Relaxed point defects in Ba3InScO5Cu2Te2 (C2/m)

Each is one defect in a periodic cell, named by the atoms that it adds and removes. Nearby atoms may have rearranged, and its site needn't be the most stable one. Unless it was free, the lattice is the bulk crystal's, which may come from another functional.

Ba in place of one Cu atom (Ba19Cu11In6O30Sc6Te12, charge +1), loosely relaxed in r2SCAN:
84
Lattice="1.1562 -4.2683 -8.45 -1.1562 -8.5367 8.45 -14.6753 -6.4025 -0.1014" pbc="T T T"
O -1.298 -6.416 -6.601
Sc -1.045 -4.271 -6.615
O 0.858 -4.258 -6.368
In -11.737 -10.679 -6.221
Te -8.766 -10.684 -6.065
Cu -6.188 -7.664 -5.081
Ba -3.226 -6.349 -4.765
O -1.594 -4.267 -4.563
O -1.663 -8.524 -4.533
Ba -14.06 -12.782 -4.358
Ba -14.06 -8.559 -4.345
O -11.893 -10.694 -4.018
Ba -6.565 -10.668 -4.019
Ba -10.248 -12.845 -3.807
Ba -10.273 -8.521 -3.821
Cu -7 -6.176 -3.31
Te -5.349 -4.258 -2.809
Te -5.241 -8.198 -2.702
O -1.957 -10.669 -2.376
In -1.76 -8.508 -2.354
O -1.968 -6.375 -2.386
In -1.718 -4.274 -2.367
O -14.377 -14.891 -2.215
O -14.345 -10.72 -2.223
Sc -12.466 -14.916 -1.972
Sc -12.441 -10.704 -1.993
O -12.197 -8.562 -1.97
O -12.126 -12.811 -1.937
Te -8.654 -10.683 -1.465
Te -8.785 -6.427 -1.474
Te -8.678 -14.921 -1.416
Cu -7.152 -12.783 -0.937
Cu -7.238 -8.538 -0.92
Cu -7.269 -4.295 -0.911
Ba -3.895 -10.667 -0.473
Ba -3.848 -6.321 -0.405
Ba -3.869 -2.217 -0.39
O -2.259 -12.826 -0.262
O -2.286 -8.513 -0.249
O -2.191 -4.274 -0.217
Ba -14.673 -17.098 -0.109
Ba -14.65 -12.797 -0.108
Ba -14.651 -8.535 -0.111
O -12.466 -14.888 0.144
O -12.469 -10.729 0.142
O -12.563 -6.416 0.073
Ba -10.858 -16.991 0.302
Ba -10.855 -8.639 0.293
Ba -10.767 -12.808 0.378
Cu -7.692 -6.403 0.835
Cu -7.482 -14.946 0.914
Cu -7.461 -10.63 0.886
Te -5.987 -12.806 1.38
Te -6.044 -8.427 1.396
Te -6.088 -4.367 1.427
O -2.503 -10.669 1.792
Sc -2.236 -8.534 1.852
O -2.54 -6.4 1.87
Sc -2.2 -4.277 1.896
O -0.333 -8.466 2.104
O -0.314 -4.373 2.165
O -12.821 -17.037 2.268
In -12.95 -14.919 2.271
O -12.651 -12.807 2.322
In -12.935 -10.698 2.281
O -12.822 -8.586 2.266
Te -9.396 -14.895 2.774
Te -9.366 -10.72 2.765
Cu -7.794 -12.812 3.335
Cu -7.312 -9.4 3.333
Ba -4.379 -10.737 3.676
Ba -4.314 -6.4 3.721
O -2.832 -8.56 3.891
Ba -15.209 -12.818 4.155
O -13.027 -14.927 4.439
O -13.022 -10.676 4.46
Ba -11.38 -12.792 4.696
Cu -8.131 -10.848 5.121
Te -6.339 -8.863 5.724
O -3.099 -10.709 6.073
In -2.928 -8.57 6.076
O -0.865 -8.549 6.266
Sc -13.632 -14.948 6.471
O -13.379 -12.791 6.5

Ba in place of one Sc atom (Ba19Cu12In6O30Sc5Te12, charge -1), loosely relaxed in r2SCAN:
84
Lattice="1.1562 -4.2683 -8.45 -1.1562 -8.5367 8.45 -14.6753 -6.4025 -0.1014" pbc="T T T"
O -1.317 -6.397 -6.638
Sc -1.162 -4.229 -6.598
O 0.746 -4.128 -6.263
In -11.837 -10.647 -6.246
Te -8.038 -10.665 -5.701
Cu -6.591 -8.547 -5.105
Ba -3.373 -6.413 -4.782
O -1.654 -8.535 -4.589
O -1.781 -4.261 -4.603
O -11.495 -10.666 -4.254
Ba 0.48 -6.419 -4.303
Ba -10.144 -12.874 -3.869
Ba -10.135 -8.46 -3.85
Cu -6.833 -10.664 -3.411
Cu -6.814 -6.402 -3.403
Te -5.347 -8.543 -2.838
Te -5.326 -4.266 -2.825
O -1.966 -10.669 -2.419
In -1.781 -8.542 -2.412
O -2.092 -6.434 -2.434
In -1.934 -4.269 -2.413
O 0.285 -8.451 -2.134
O 0.061 -4.303 -2.072
Sc -12.441 -14.996 -1.952
O -11.786 -13.141 -1.885
Ba -12.261 -10.673 -1.91
O -11.807 -8.203 -1.852
Te -8.611 -14.976 -1.473
Te -8.631 -10.679 -1.484
Te -8.617 -6.379 -1.473
Cu -7.21 -12.814 -0.88
Cu -7.207 -8.543 -0.889
Cu -7.165 -4.277 -0.864
Ba -3.935 -10.661 -0.518
Ba -3.996 -6.426 -0.519
Ba -3.968 -2.112 -0.502
O -2.254 -12.801 -0.258
O -2.253 -8.531 -0.279
O -2.417 -4.271 -0.27
Ba -0.005 -10.646 0.022
Ba -0.153 -6.449 -0.033
Ba -0.142 -2.115 0.03
O -12.513 -15.007 0.167
O -12.484 -6.31 0.174
Ba -10.757 -17.056 0.422
Ba -10.705 -12.904 0.48
Ba -10.713 -8.457 0.489
O -12.045 -10.678 0.554
Cu -7.394 -14.929 0.806
Cu -7.441 -10.66 0.798
Cu -7.417 -6.392 0.813
Te -5.945 -12.791 1.387
Te -5.953 -8.534 1.386
Te -5.924 -4.265 1.406
O -2.619 -10.654 1.806
Sc -2.328 -8.54 1.834
O -2.596 -6.423 1.786
Sc -2.32 -4.302 1.809
O -0.382 -4.384 1.964
O -0.41 -8.563 2.106
O -12.742 -17.018 2.284
In -13.008 -14.94 2.267
O -12.773 -12.861 2.323
In -13.011 -10.693 2.324
O -13.009 -8.535 2.266
Te -9.196 -14.95 2.762
Te -9.194 -10.695 2.774
Cu -7.746 -12.823 3.366
Cu -7.759 -8.548 3.359
Ba -4.561 -10.648 3.682
Ba -4.505 -6.408 3.691
O -2.83 -8.544 3.886
Ba -15.246 -12.828 4.082
Ba -0.698 -10.614 4.194
O -13.103 -14.878 4.428
O -13.087 -10.756 4.421
Ba -11.347 -12.824 4.635
Cu -7.968 -10.666 5.034
Te -6.505 -8.518 5.628
O -3.228 -10.643 6.022
In -2.941 -8.53 6.064
O -0.875 -8.607 6.344
Sc -13.596 -14.878 6.493
O -13.25 -12.802 6.537

Ba in place of one In atom (Ba19Cu12In5O30Sc6Te12, charge -1), loosely relaxed in r2SCAN:
84
Lattice="1.1562 -4.2683 -8.45 -1.1562 -8.5367 8.45 -14.6753 -6.4025 -0.1014" pbc="T T T"
O -1.44 -6.438 -6.66
O 0.641 -4.243 -6.422
Ba -11.679 -10.672 -6.152
Te -8.066 -10.679 -5.69
Cu -6.636 -8.543 -5.107
Ba -3.39 -6.413 -4.795
O -1.674 -8.532 -4.575
O -1.789 -4.265 -4.588
Ba 0.454 -6.477 -4.203
Ba -10.163 -12.876 -3.736
O -11.519 -10.68 -3.673
Ba -10.168 -8.48 -3.726
Cu -6.819 -10.648 -3.439
Cu -6.81 -6.379 -3.425
Te -5.352 -8.529 -2.843
Te -5.327 -4.257 -2.833
O -2.003 -10.659 -2.401
In -1.834 -8.537 -2.402
O -1.994 -6.415 -2.446
In -1.806 -4.283 -2.43
O 0.277 -4.337 -2.297
O 0.235 -8.534 -2.129
Sc -12.503 -14.944 -1.959
Sc -12.477 -10.691 -1.953
O -12.196 -12.856 -1.921
O -12.316 -8.54 -1.931
Te -8.607 -14.953 -1.475
Te -8.594 -10.694 -1.47
Te -8.586 -6.394 -1.485
Cu -7.176 -12.828 -0.862
Cu -7.179 -8.549 -0.871
Cu -7.157 -4.272 -0.876
Ba -3.998 -10.653 -0.5
Ba -3.932 -6.4 -0.507
Ba -3.964 -2.147 -0.51
O -2.411 -12.801 -0.3
O -2.269 -8.539 -0.27
O -2.22 -4.265 -0.296
Ba 0.009 -6.418 -0.061
Ba -0.092 -2.179 -0.076
Ba -0.129 -10.608 -0.047
O -11.999 -6.398 -0.044
O -12.503 -14.872 0.13
O -12.506 -10.769 0.128
Ba -10.711 -17.005 0.359
Ba -10.762 -12.821 0.374
Ba -10.725 -8.599 0.354
Cu -7.423 -14.94 0.827
Cu -7.415 -10.671 0.819
Cu -7.43 -6.394 0.82
Te -5.927 -12.807 1.395
Te -5.947 -8.521 1.402
Te -5.944 -4.271 1.394
Sc -2.394 -12.799 1.819
O -2.62 -10.629 1.798
Sc -2.288 -8.521 1.846
O -2.585 -6.402 1.8
Sc -2.279 -4.284 1.831
O -0.36 -8.545 2.089
O -0.357 -4.273 2.114
In -12.958 -14.874 2.283
O -12.65 -12.811 2.324
In -12.952 -10.746 2.28
O -12.437 -8.795 2.334
O -12.423 -16.817 2.363
Te -9.219 -14.914 2.767
Te -9.219 -10.711 2.76
Cu -7.758 -12.815 3.349
Cu -7.789 -8.545 3.348
Ba -4.533 -10.652 3.678
Ba -4.499 -6.401 3.685
O -2.793 -8.538 3.917
Ba -0.692 -10.618 4.281
Ba -0.586 -6.391 4.282
O -13.119 -14.856 4.477
O -13.094 -10.745 4.476
Ba -11.357 -12.804 4.696
Cu -7.966 -10.666 5.018
Te -6.516 -8.529 5.613
O -3.061 -10.671 6.038
In -2.973 -8.522 6.083
Sc -13.635 -14.924 6.496
O -13.354 -12.763 6.534
O -0.931 -8.477 6.523

Cu in place of one O atom (Ba18Cu13In6O29Sc6Te12, charge +1), loosely relaxed in r2SCAN:
84
Lattice="1.1562 -4.2683 -8.45 -1.1562 -8.5367 8.45 -14.6753 -6.4025 -0.1014" pbc="T T T"
O -1.296 -6.436 -6.64
Sc -1.092 -4.265 -6.611
O 0.834 -4.27 -6.363
In -11.783 -10.677 -6.168
Te -8.208 -10.682 -5.723
Cu -6.642 -8.637 -5.129
Ba -3.32 -6.405 -4.796
O -1.657 -8.553 -4.573
O -1.702 -4.264 -4.599
Ba -14.082 -12.845 -4.395
O -11.84 -10.653 -4.037
Ba -10.224 -12.862 -3.865
Ba -10.24 -8.491 -3.797
Cu -6.864 -10.665 -3.479
Cu -6.893 -6.374 -3.426
Te -5.413 -8.512 -2.873
Te -5.373 -4.264 -2.848
O -2.015 -10.669 -2.426
In -1.823 -8.531 -2.398
O -2.011 -6.395 -2.415
In -1.798 -4.255 -2.428
O 0.271 -4.252 -2.18
O -12.224 -12.813 -2.076
O 0.236 -8.54 -2.106
Sc -12.536 -14.939 -1.961
Sc -12.494 -10.65 -2.028
O -12.19 -8.541 -1.918
Te -8.66 -10.638 -1.573
Te -8.546 -14.942 -1.488
Te -8.683 -6.473 -1.412
Cu -7.18 -12.758 -0.887
Cu -7.198 -8.562 -0.886
Cu -7.212 -4.352 -0.912
Ba -3.92 -10.648 -0.487
Ba -3.979 -6.393 -0.502
Ba -3.926 -2.147 -0.484
O -2.333 -12.798 -0.258
O -2.273 -8.505 -0.264
O -2.236 -4.291 -0.274
Ba -10.67 -12.806 -0.056
Ba -0.115 -6.386 -0.134
Ba -14.675 -17.028 -0.036
Ba -0.02 -2.198 0.046
O -12.451 -14.845 0.125
O -12.457 -10.748 0.074
O -12.391 -6.426 0.223
Ba -10.802 -8.593 0.393
Ba -10.796 -17.035 0.456
Cu -7.475 -10.686 0.745
Cu -7.46 -14.849 0.853
Cu -7.46 -6.395 0.854
Te -5.947 -12.767 1.383
Te -6.031 -8.553 1.399
Te -6.046 -4.232 1.386
O -2.45 -10.631 1.82
O -2.634 -6.4 1.796
Sc -2.224 -4.318 1.847
Sc -2.224 -8.482 1.851
O -14.96 -14.737 2.011
O -14.958 -10.87 1.993
O -12.788 -16.983 2.298
In -12.876 -14.77 2.309
In -12.87 -10.85 2.276
O -12.792 -8.637 2.303
Cu -11.076 -12.814 2.544
Te -9.331 -10.769 2.697
Te -9.336 -14.861 2.757
Cu -7.726 -12.822 3.328
Cu -7.791 -8.457 3.329
Ba -4.469 -10.648 3.669
Ba -4.527 -6.4 3.673
O -2.777 -8.511 3.902
Ba -0.579 -10.615 4.171
Ba -0.717 -6.417 4.323
O -13.087 -14.874 4.544
O -13.07 -10.783 4.494
Cu -7.985 -10.667 4.913
Ba -11.386 -12.822 5.146
Te -6.561 -8.536 5.587
O -3.197 -10.667 6.032
In -2.958 -8.543 6.09
O -0.906 -8.551 6.433
Sc -13.67 -14.971 6.566
O -13.422 -12.805 6.674

Cu in place of one O atom (Ba18Cu13In6O29Sc6Te12, charge -1), loosely relaxed in r2SCAN:
84
Lattice="1.1562 -4.2683 -8.45 -1.1562 -8.5367 8.45 -14.6753 -6.4025 -0.1014" pbc="T T T"
O -1.533 -6.363 -6.664
Sc -1.139 -4.268 -6.613
O 0.796 -4.268 -6.351
In -11.797 -10.673 -6.174
O -11.41 -8.622 -6.132
Te -8.074 -10.673 -5.692
Cu -6.616 -8.536 -5.105
Ba -3.366 -6.391 -4.769
O -1.689 -8.532 -4.574
O -1.681 -4.269 -4.562
Ba 0.56 -6.361 -4.186
Ba 0.564 -2.147 -4.19
O -11.899 -10.666 -4.007
Ba -10.172 -8.546 -3.757
Ba -10.165 -12.792 -3.744
Cu -6.81 -10.647 -3.433
Cu -6.793 -6.401 -3.437
Te -5.331 -8.531 -2.832
Te -5.344 -4.273 -2.816
O -1.971 -10.677 -2.446
In -1.813 -8.536 -2.402
O -1.974 -6.393 -2.4
In -1.81 -4.248 -2.4
O 0.249 -8.536 -2.112
O 0.255 -4.253 -2.09
Sc -12.472 -14.939 -1.958
Sc -12.465 -10.644 -1.962
O -12.209 -12.767 -1.874
O -12.167 -8.536 -1.918
Te -8.615 -14.955 -1.488
Te -8.617 -10.667 -1.485
Te -8.619 -6.406 -1.493
Cu -7.2 -12.815 -0.884
Cu -7.179 -8.541 -0.89
Cu -7.173 -4.278 -0.868
Ba -3.952 -10.679 -0.513
Ba -3.905 -6.397 -0.465
Ba -3.957 -2.125 -0.509
O -2.264 -12.799 -0.286
O -2.28 -8.544 -0.279
O -2.26 -4.261 -0.265
Ba -0.082 -6.377 -0.158
Ba -0.008 -10.715 -0.056
O -12.281 -15.052 0.035
O -12.359 -10.554 0.031
Ba -0.005 -2.114 -0.048
O -12.462 -6.41 0.164
Ba -10.722 -12.805 0.327
Ba -10.727 -17.095 0.365
Ba -10.729 -8.53 0.378
Cu -7.445 -14.951 0.821
Cu -7.439 -10.67 0.815
Cu -7.428 -6.387 0.804
Te -5.967 -12.805 1.381
Te -5.947 -8.527 1.377
Te -5.938 -4.274 1.398
O -2.687 -10.709 1.783
Sc -2.238 -8.614 1.834
O -2.34 -6.401 1.829
Sc -2.24 -4.189 1.849
O -0.364 -8.984 2.077
O -0.369 -3.816 2.114
In -12.934 -15.126 2.269
Cu -12.846 -12.809 2.276
In -12.937 -10.484 2.29
O -12.562 -8.454 2.339
Te -9.232 -14.936 2.767
Te -9.231 -10.684 2.77
Cu -7.779 -8.542 3.335
Cu -7.767 -12.816 3.358
Ba -4.473 -6.409 3.641
Ba -4.534 -10.673 3.668
O -2.83 -8.54 3.865
Ba -0.691 -6.43 4.343
O -13.007 -15.061 4.592
O -12.939 -10.554 4.611
Ba -11.346 -12.808 4.732
Cu -7.962 -10.662 5.023
Te -6.504 -8.52 5.601
O -3.166 -10.668 6.022
In -2.967 -8.551 6.046
O -0.895 -8.55 6.302
Sc -13.625 -14.966 6.494
O -13.352 -12.844 6.476

Cu in place of one O atom (Ba18Cu13In6O29Sc6Te12, charge -3), loosely relaxed in r2SCAN:
84
Lattice="1.1562 -4.2683 -8.45 -1.1562 -8.5367 8.45 -14.6753 -6.4025 -0.1014" pbc="T T T"
O 0.79 -4.274 -7.287
O -1.402 -6.427 -6.698
In -12.013 -10.681 -6.45
Te -8.169 -10.669 -5.602
Cu -6.657 -8.561 -5.107
O -1.129 -4.264 -4.785
Ba -3.232 -6.301 -4.698
O -1.791 -8.54 -4.563
Cu -11.655 -10.676 -4.101
Ba 0.52 -6.41 -4.14
Ba 0.53 -2.125 -4.147
Ba -10.05 -12.944 -3.738
Ba -10.111 -8.384 -3.724
Cu -6.855 -10.679 -3.383
Cu -6.972 -6.449 -3.424
Te -5.651 -4.275 -2.877
Te -5.393 -8.496 -2.843
In -1.883 -4.273 -2.46
O -2.128 -10.654 -2.414
In -1.73 -8.608 -2.394
O -1.742 -6.557 -2.382
O -14.311 -15.131 -2.3
O 0.286 -4.372 -2.081
Sc -12.398 -14.964 -1.934
O -12.174 -12.838 -1.895
O -12.304 -8.528 -1.869
Sc -12.495 -10.706 -1.75
Te -8.719 -10.674 -1.457
Te -8.703 -14.93 -1.394
Te -8.695 -6.435 -1.356
Cu -7.199 -12.791 -0.877
Cu -7.2 -8.566 -0.857
Cu -7.259 -4.278 -0.785
Ba -3.841 -6.337 -0.567
Ba -3.872 -2.26 -0.607
Ba -4.031 -10.625 -0.52
O -2.699 -12.805 -0.418
O -2.242 -8.522 -0.249
O -2.079 -4.332 -0.098
Ba -0.087 -2.33 -0.058
Ba -0.005 -10.482 -0.016
Ba -0.112 -6.395 -0.029
O -12.486 -14.889 0.146
O -12.221 -6.385 0.108
O -12.47 -10.756 0.254
Ba -10.782 -12.831 0.43
Ba -10.797 -8.54 0.447
Ba -10.769 -17.06 0.473
Cu -7.388 -14.921 0.831
Cu -7.432 -10.673 0.793
Cu -7.455 -6.381 0.939
Te -5.935 -12.806 1.411
Te -5.953 -8.537 1.422
Te -5.94 -4.238 1.427
Sc -2.245 -12.809 1.64
O -2.566 -10.641 1.746
O -2.648 -6.417 1.822
Sc -2.302 -8.517 1.867
Sc -2.265 -4.291 1.915
O -0.375 -8.419 2.155
O -12.734 -16.929 2.283
In -12.964 -14.889 2.307
O -12.678 -8.674 2.312
O -0.35 -4.382 2.304
O -12.625 -12.818 2.408
In -12.942 -10.719 2.375
Te -9.29 -14.955 2.727
Te -9.298 -10.669 2.693
Cu -7.867 -12.805 3.234
Cu -7.804 -8.528 3.33
Ba -4.55 -6.409 3.691
Ba -4.353 -10.769 3.767
O -2.883 -8.535 3.896
Ba -15.187 -12.827 4.14
O -13 -14.891 4.527
O -12.895 -10.731 4.548
Ba -11.241 -12.821 4.742
Cu -8.101 -10.627 4.969
Te -6.556 -8.577 5.601
O -2.737 -10.516 6.096
In -2.879 -8.455 6.116
O -15.493 -14.575 6.261
Sc -13.594 -14.878 6.534
O -13.147 -12.781 6.6

Cu in place of one Te atom (Ba18Cu13In6O30Sc6Te11, charge +1), relaxed in r2SCAN:
84
Lattice="1.1562 -4.2683 -8.45 -1.1562 -8.5367 8.45 -14.6753 -6.4025 -0.1014" pbc="T T T"
O -1.391 -6.401 -6.649
Sc -1.091 -4.268 -6.607
O 0.832 -4.275 -6.331
In -11.772 -10.678 -6.152
O -11.562 -8.545 -6.123
Te -8.154 -10.678 -5.614
Cu -6.651 -8.521 -5.172
Ba -3.335 -6.396 -4.773
O -1.665 -8.537 -4.566
O -1.676 -4.265 -4.573
Ba 0.566 -6.412 -4.235
O -11.839 -10.677 -3.965
Ba -10.187 -12.807 -3.768
Ba -10.191 -8.544 -3.758
Cu -6.846 -10.652 -3.389
Cu -6.876 -6.388 -3.436
Te -5.437 -8.539 -2.862
Te -5.401 -4.262 -2.864
O -1.957 -10.672 -2.423
In -1.736 -8.537 -2.391
O -1.974 -6.405 -2.427
In -1.761 -4.266 -2.396
O -14.345 -14.924 -2.206
O -14.371 -10.671 -2.207
Sc -12.421 -14.938 -1.941
O -12.109 -12.793 -1.9
Sc -12.46 -10.673 -1.946
O -12.109 -8.554 -1.894
Te -8.664 -14.916 -1.481
Cu -8.341 -10.69 -1.464
Te -8.654 -6.441 -1.436
Cu -7.262 -12.764 -0.957
Cu -7.259 -8.621 -0.963
Cu -7.222 -4.266 -0.901
Ba -3.914 -10.669 -0.52
Ba -3.923 -6.404 -0.523
Ba -3.923 -2.131 -0.521
O -2.251 -12.805 -0.277
O -2.25 -8.538 -0.279
O -2.259 -4.268 -0.279
Ba -0.001 -10.675 0.004
Ba -0.008 -6.408 0.011
Ba -0.011 -2.132 0.01
O -12.414 -14.94 0.176
O -12.395 -10.673 0.167
O -12.416 -6.412 0.18
Ba -10.765 -17.081 0.418
Ba -10.752 -12.801 0.4
Ba -10.75 -8.547 0.412
Cu -7.465 -14.972 0.822
Cu -7.484 -10.657 0.759
Cu -7.473 -6.345 0.872
Te -6.054 -12.788 1.329
Te -6.048 -8.54 1.329
Te -5.965 -4.264 1.374
O -2.548 -10.673 1.8
Sc -2.247 -8.541 1.837
O -2.542 -6.408 1.796
Sc -2.256 -4.271 1.837
O -0.325 -8.545 2.109
O -0.326 -4.262 2.096
In -12.928 -14.944 2.292
O -12.725 -12.806 2.318
In -12.931 -10.672 2.288
O -12.708 -8.54 2.325
Te -9.296 -10.682 2.711
Te -9.307 -14.946 2.753
Cu -7.815 -12.812 3.319
Cu -7.816 -8.571 3.305
Ba -4.497 -10.669 3.673
Ba -4.479 -6.409 3.679
O -2.828 -8.542 3.879
Ba -15.25 -12.807 4.117
Ba -0.583 -10.667 4.214
O -13.007 -14.946 4.471
O -13.014 -10.67 4.468
Ba -11.349 -12.808 4.67
Cu -8.028 -10.684 4.992
Te -6.605 -8.524 5.589
O -3.134 -10.666 6.023
In -2.896 -8.537 6.057
O -15.503 -14.959 6.241
Sc -13.581 -14.945 6.511
O -13.3 -12.809 6.547

Cu in place of one Te atom (Ba18Cu13In6O30Sc6Te11, charge -1), loosely relaxed in r2SCAN:
84
Lattice="1.1562 -4.2683 -8.45 -1.1562 -8.5367 8.45 -14.6753 -6.4025 -0.1014" pbc="T T T"
O -1.292 -6.407 -6.647
Sc -0.966 -4.263 -6.597
O -13.716 -10.668 -6.424
In -11.437 -10.671 -6.095
Cu -8.612 -10.662 -5.654
Cu -6.781 -8.891 -5.342
Ba -3.285 -6.412 -4.8
O -1.667 -8.56 -4.582
O -1.584 -4.268 -4.567
Ba -13.997 -12.737 -4.363
Ba -13.995 -8.604 -4.355
O -11.988 -10.673 -3.897
Ba -10.238 -12.811 -3.796
Cu -7.01 -10.664 -3.691
Ba -10.202 -8.54 -3.748
Cu -6.89 -6.305 -3.222
Te -5.461 -8.541 -3.001
Te -5.284 -4.245 -2.902
O -1.99 -10.68 -2.461
In -1.732 -8.545 -2.405
O -1.962 -6.406 -2.433
In -1.734 -4.26 -2.383
O -14.347 -14.965 -2.202
O -14.37 -10.677 -2.096
Sc -12.42 -14.953 -1.932
O -12.137 -12.826 -1.882
Sc -12.429 -10.682 -1.9
O -12.131 -8.54 -1.883
Te -8.698 -10.699 -1.556
Te -8.715 -14.938 -1.45
Te -8.643 -6.414 -1.192
Cu -7.164 -4.232 -1.053
Cu -7.18 -8.634 -1.021
Cu -7.211 -12.807 -0.927
Ba -3.956 -6.425 -0.559
Ba -3.881 -10.68 -0.541
Ba -3.876 -2.108 -0.508
O -2.177 -12.801 -0.278
O -2.267 -8.531 -0.295
O -2.31 -4.283 -0.285
Ba -14.582 -17.141 -0.029
Ba -14.584 -8.48 -0.026
Ba -0.017 -6.418 -0.033
O -12.528 -6.406 0.085
O -12.399 -14.927 0.181
O -12.359 -10.697 0.208
Ba -10.716 -12.816 0.43
Ba -10.781 -8.533 0.438
Ba -10.792 -17.082 0.464
Cu -7.453 -10.681 0.732
Cu -7.446 -14.929 0.821
Te -6.02 -8.544 1.306
Te -6.006 -4.276 1.298
Te -5.976 -12.795 1.352
Cu -7.646 -6.41 1.442
O -2.454 -10.667 1.791
Sc -2.248 -8.511 1.831
O -2.64 -6.408 1.763
Sc -2.252 -4.306 1.823
O -0.336 -8.361 2.11
O -0.335 -4.46 2.077
O -12.867 -16.987 2.322
In -12.941 -14.894 2.299
In -12.946 -10.728 2.302
O -12.876 -8.631 2.312
O -12.566 -12.812 2.367
Te -9.198 -10.589 2.776
Te -9.188 -15.026 2.862
Cu -7.955 -8.194 3.133
Cu -7.798 -12.803 3.318
Ba -4.453 -10.662 3.64
Ba -4.534 -6.404 3.644
O -2.859 -8.52 3.85
Ba -0.599 -6.4 4.242
O -12.949 -14.929 4.479
O -12.995 -10.708 4.491
Ba -11.292 -12.833 4.73
Cu -8.02 -10.727 5.089
Te -6.638 -8.522 5.491
O -3.162 -10.666 6.007
In -2.876 -8.544 6.031
O -15.492 -14.922 6.135
Sc -13.578 -14.937 6.492
O -13.266 -12.805 6.566

Cu in place of one Ba atom (Ba17Cu13In6O30Sc6Te12, charge -1), loosely relaxed in r2SCAN:
84
Lattice="1.1562 -4.2683 -8.45 -1.1562 -8.5367 8.45 -14.6753 -6.4025 -0.1014" pbc="T T T"
O -1.33 -6.415 -6.649
Sc -1.061 -4.272 -6.613
O 0.869 -4.281 -6.361
In -11.723 -10.669 -6.179
O -11.54 -8.544 -6.18
Te -8.101 -10.681 -5.703
Cu -6.642 -8.503 -5.141
Ba -3.299 -6.407 -4.783
O -1.603 -8.552 -4.567
O -1.651 -4.268 -4.58
Ba -14.056 -12.815 -4.346
Ba -14.049 -8.539 -4.324
O -11.849 -10.682 -3.988
Ba -10.166 -12.826 -3.787
Ba -10.171 -8.532 -3.783
Cu -6.85 -10.648 -3.437
Cu -6.835 -6.373 -3.427
Te -5.366 -8.529 -2.857
Te -5.344 -4.254 -2.861
O -1.959 -10.674 -2.436
In -1.729 -8.541 -2.387
O -1.917 -6.405 -2.417
In -1.727 -4.263 -2.406
O -14.326 -10.68 -2.199
O -14.344 -14.974 -2.104
Sc -12.388 -14.921 -1.973
O -12.111 -12.801 -1.872
Sc -12.389 -10.692 -1.928
O -12.124 -8.565 -1.853
Te -8.709 -15.001 -1.553
Te -8.699 -6.36 -1.552
Te -8.657 -10.69 -1.477
Cu -7.257 -12.886 -0.887
Cu -7.25 -8.499 -0.91
Cu -7.201 -4.262 -0.921
Ba -3.915 -10.673 -0.507
Ba -3.924 -6.404 -0.524
Ba -3.908 -2.123 -0.512
O -2.259 -12.803 -0.268
O -2.273 -8.532 -0.287
O -2.247 -4.274 -0.296
Ba -14.666 -12.817 -0.151
Ba -14.626 -17.063 -0.084
Ba -14.596 -8.542 -0.099
O -12.385 -14.915 0.198
O -12.404 -10.75 0.216
O -12.37 -6.376 0.15
Ba -10.684 -17.065 0.373
Ba -10.707 -8.552 0.414
Ba -10.697 -12.829 0.469
Cu -7.461 -6.388 0.729
Cu -7.527 -14.936 0.776
Cu -7.503 -10.629 0.869
Te -5.981 -12.797 1.373
Te -5.972 -8.528 1.362
Te -5.977 -4.251 1.36
O -2.478 -10.665 1.802
Sc -2.228 -8.533 1.818
O -2.555 -6.406 1.794
Sc -2.227 -4.28 1.812
O -0.29 -8.442 2.011
O -0.297 -4.365 2.033
In -12.89 -14.929 2.33
In -12.896 -10.703 2.333
O -12.701 -8.535 2.26
O -12.54 -12.817 2.671
Te -9.294 -14.929 2.784
Te -9.322 -10.725 2.803
Cu -7.808 -12.817 3.343
Cu -7.806 -8.613 3.294
Ba -4.456 -10.654 3.672
Ba -4.5 -6.407 3.664
O -2.748 -8.522 3.888
Ba -0.71 -6.402 4.185
O -13.22 -15.154 4.437
O -13.228 -10.466 4.435
Cu -12.403 -12.817 4.657
Cu -7.995 -10.664 5.028
Te -6.535 -8.526 5.593
O -3.09 -10.665 6.025
In -2.879 -8.537 6.074
O -15.496 -14.922 6.343
O -13.199 -12.8 6.434
Sc -13.543 -14.948 6.475
